Relaxed structures: Fm-3m NaCl(100) on P-62m SrP(10-10)

6 cells of NaCl(100) on 2 of SrP(10-10), with [011] along [1-210]; the film is strained by +2.6% and +2.4% in the plane and −0.8% along its normal. The learned potential PET-MAD placed the film on the substrate, for up to three pairs of terminations. DFT then relaxed up to 6 Å on each side of the interface, with the rest of the substrate held and the rest of the film rigid, and the same atoms of each slab alone.

The interface (42 Cl, 42 Na, 48 P and 48 Sr atoms), relaxed in r2SCAN+rVV10:
180
Lattice="0 8.0547 0 -12.0537 0 0 0 0 60.48" pbc="T T F"
Sr -9.039 5.834 7.642
Sr -3.013 5.834 7.642
P -10.937 8.027 7.834
P -7.145 8.034 7.833
P -4.91 8.027 7.834
P -1.118 8.034 7.833
Sr -6.026 2.644 7.93
Sr 0.001 2.644 7.93
Sr -9.04 1.116 10.035
Sr -3.014 1.116 10.035
P -10.174 4.026 9.958
P -7.906 4.023 9.957
P -4.148 4.026 9.958
P -1.88 4.023 9.957
Sr -6.029 6.464 10.112
Sr -0.002 6.464 10.112
Sr -6.027 2.801 12.176
Sr 0 2.801 12.176
P -10.9 0 12.377
P -7.181 0 12.377
P -4.873 0 12.377
P -1.154 0 12.377
Sr -9.04 5.479 12.567
Sr -3.013 5.479 12.567
Sr -9.04 1.452 14.512
Sr -3.013 1.452 14.512
P -10.9 4.027 14.702
P -7.181 4.027 14.702
P -4.873 4.027 14.702
P -1.154 4.027 14.702
Sr -6.027 6.828 14.903
Sr 0 6.828 14.903
P -10.162 0 17.027
P -7.919 0 17.027
P -4.135 0 17.027
P -1.892 0 17.027
Sr -6.027 2.453 17.027
Sr 0 2.453 17.027
Sr -9.04 5.151 17.027
Sr -3.013 5.151 17.027
Sr -6.027 6.828 19.152
Sr 0 6.828 19.152
P -10.9 4.027 19.353
P -7.181 4.027 19.353
P -4.873 4.027 19.353
P -1.154 4.027 19.353
Sr -9.04 1.452 19.542
Sr -3.013 1.452 19.542
Sr -9.04 5.479 21.488
Sr -3.013 5.479 21.488
P -10.9 0 21.678
P -7.181 0 21.678
P -4.873 0 21.678
P -1.154 0 21.678
Sr -6.027 2.801 21.878
Sr 0 2.801 21.878
Sr -9.04 1.123 24.003
Sr -3.013 1.123 24.003
P -10.162 4.027 24.003
P -7.919 4.027 24.003
P -4.135 4.027 24.003
P -1.892 4.027 24.003
Sr -6.027 6.481 24.003
Sr 0 6.481 24.003
Sr -6.027 2.801 26.128
Sr 0 2.801 26.128
P -10.9 0 26.328
P -7.181 0 26.328
P -4.873 0 26.328
P -1.154 0 26.328
Sr -9.04 5.479 26.518
Sr -3.013 5.479 26.518
Sr -9.04 1.452 28.464
Sr -3.013 1.452 28.464
P -10.9 4.027 28.653
P -7.181 4.027 28.653
P -4.873 4.027 28.653
P -1.154 4.027 28.653
Sr -6.025 6.822 28.882
Sr -0.001 6.822 28.882
Sr -6.006 2.428 30.911
Sr -0.02 2.428 30.911
Sr -3.013 5.197 30.949
Sr -9.04 5.125 31.009
P -10.163 8.041 31.02
P -7.916 8.041 31.019
P -4.143 0.018 31.113
P -1.883 0.018 31.113
P -4.828 4.082 33.088
P -1.196 4.082 33.087
P -10.993 3.932 33.217
P -7.084 3.931 33.218
Sr -11.958 6.692 33.162
Sr -6.122 6.692 33.164
Sr -9.039 1.724 33.368
Sr -3.013 1.779 33.421
Cl -9.034 7.243 34.975
Na -3.009 4.634 35.32
Na -11.374 4.02 35.933
Na -6.693 4.019 35.932
Cl -4.844 1.97 36.223
Cl -1.173 1.972 36.222
Cl -5.16 6.451 36.168
Cl -0.856 6.451 36.168
Cl -9.036 2.36 36.422
Na -11.01 0.43 36.455
Na -7.061 0.43 36.456
Na -3.007 0.038 36.609
Cl -11.057 4.27 38.946
Cl -7.012 4.269 38.946
Na -4.951 2.276 38.997
Na -1.063 2.277 38.996
Cl -3.007 4.294 38.987
Na -5.029 6.226 39.023
Na -0.986 6.226 39.023
Cl -11.002 0.191 39.087
Cl -7.067 0.191 39.087
Na -9.034 2.291 39.096
Na -9.034 6.207 39.112
Cl -3.007 0.18 39.176
Na -11.043 0.221 41.815
Na -7.025 0.221 41.815
Na -3.007 0.221 41.815
Cl -9.034 2.235 41.815
Cl -5.016 2.235 41.815
Cl -0.998 2.235 41.815
Na -11.043 4.248 41.815
Na -7.025 4.248 41.815
Na -3.007 4.248 41.815
Cl -9.034 6.262 41.815
Cl -5.016 6.262 41.815
Cl -0.998 6.262 41.815
Cl -11.043 0.221 44.569
Cl -7.025 0.221 44.569
Cl -3.007 0.221 44.569
Na -9.034 2.235 44.569
Na -5.016 2.235 44.569
Na -0.998 2.235 44.569
Cl -11.043 4.248 44.569
Cl -7.025 4.248 44.569
Cl -3.007 4.248 44.569
Na -9.034 6.262 44.569
Na -5.016 6.262 44.569
Na -0.998 6.262 44.569
Na -11.043 0.221 47.323
Na -7.025 0.221 47.323
Na -3.007 0.221 47.323
Cl -9.034 2.235 47.323
Cl -5.016 2.235 47.323
Cl -0.998 2.235 47.323
Na -11.043 4.248 47.323
Na -7.025 4.248 47.323
Na -3.007 4.248 47.323
Cl -9.034 6.262 47.323
Cl -5.016 6.262 47.323
Cl -0.998 6.262 47.323
Cl -11.043 0.219 50.067
Cl -7.025 0.219 50.067
Cl -3.007 0.219 50.067
Na -9.022 2.24 50.098
Na -5.004 2.24 50.098
Na -0.987 2.24 50.098
Cl -11.043 4.246 50.067
Cl -7.025 4.246 50.067
Cl -3.007 4.246 50.067
Na -9.022 6.267 50.098
Na -5.004 6.267 50.098
Na -0.987 6.267 50.098
Na -11.04 0.22 52.782
Na -7.022 0.22 52.782
Na -3.004 0.22 52.782
Na -11.04 4.247 52.782
Na -7.022 4.247 52.782
Na -3.004 4.247 52.782
Cl -9.032 2.231 52.883
Cl -5.014 2.231 52.883
Cl -0.996 2.231 52.883
Cl -9.032 6.259 52.883
Cl -5.014 6.259 52.883
Cl -0.996 6.259 52.883

The strained slab of Fm-3m NaCl(100) alone (42 Cl and 42 Na atoms), relaxed in r2SCAN+rVV10:
84
Lattice="0 8.0547 0 -12.0537 0 0 0 0 30.24" pbc="T T F"
Cl -9.033 2.23 6.81
Cl -5.016 2.236 6.809
Cl -1.002 2.239 6.811
Cl -9.045 6.261 6.811
Cl -5.022 6.265 6.806
Cl -1.006 6.265 6.812
Na -11.051 0.22 6.912
Na -7.028 0.223 6.911
Na -3.009 0.221 6.91
Na -11.043 4.248 6.912
Na -3.012 4.247 6.911
Na -7.03 4.254 6.908
Cl -11.045 0.224 9.623
Cl -7.025 0.223 9.623
Cl -3.011 0.226 9.621
Na -9.038 2.236 9.596
Na -5.022 2.235 9.582
Na -1.003 2.239 9.585
Cl -11.051 4.25 9.621
Cl -7.03 4.252 9.621
Cl -3.019 4.256 9.623
Na -9.036 6.268 9.588
Na -5.009 6.261 9.585
Na -1.006 6.264 9.584
Na -11.045 0.229 12.366
Na -7.027 0.229 12.366
Na -3.009 0.229 12.366
Cl -9.036 2.242 12.366
Cl -5.018 2.242 12.366
Cl -1 2.242 12.366
Na -11.045 4.256 12.366
Na -7.027 4.256 12.366
Na -3.009 4.256 12.366
Cl -9.036 6.27 12.366
Cl -5.018 6.27 12.366
Cl -1 6.27 12.366
Cl -11.045 0.229 15.12
Cl -7.027 0.229 15.12
Cl -3.009 0.229 15.12
Na -9.036 2.242 15.12
Na -5.018 2.242 15.12
Na -1 2.242 15.12
Cl -11.045 4.256 15.12
Cl -7.027 4.256 15.12
Cl -3.009 4.256 15.12
Na -9.036 6.27 15.12
Na -5.018 6.27 15.12
Na -1 6.27 15.12
Na -11.045 0.229 17.874
Na -7.027 0.229 17.874
Na -3.009 0.229 17.874
Cl -9.036 2.242 17.874
Cl -5.018 2.242 17.874
Cl -1 2.242 17.874
Na -11.045 4.256 17.874
Na -7.027 4.256 17.874
Na -3.009 4.256 17.874
Cl -9.036 6.27 17.874
Cl -5.018 6.27 17.874
Cl -1 6.27 17.874
Cl -11.045 0.227 20.617
Cl -7.027 0.227 20.617
Cl -3.009 0.227 20.617
Na -9.024 2.247 20.649
Na -5.006 2.247 20.649
Na -0.988 2.247 20.649
Cl -11.045 4.254 20.617
Cl -7.027 4.254 20.617
Cl -3.009 4.254 20.617
Na -9.024 6.275 20.649
Na -5.006 6.275 20.649
Na -0.988 6.275 20.649
Na -11.041 0.227 23.333
Na -7.023 0.227 23.333
Na -3.006 0.227 23.333
Na -11.041 4.255 23.333
Na -7.023 4.255 23.333
Na -3.006 4.255 23.333
Cl -9.034 2.239 23.434
Cl -5.016 2.239 23.434
Cl -0.998 2.239 23.434
Cl -9.034 6.266 23.434
Cl -5.016 6.266 23.434
Cl -0.998 6.266 23.434
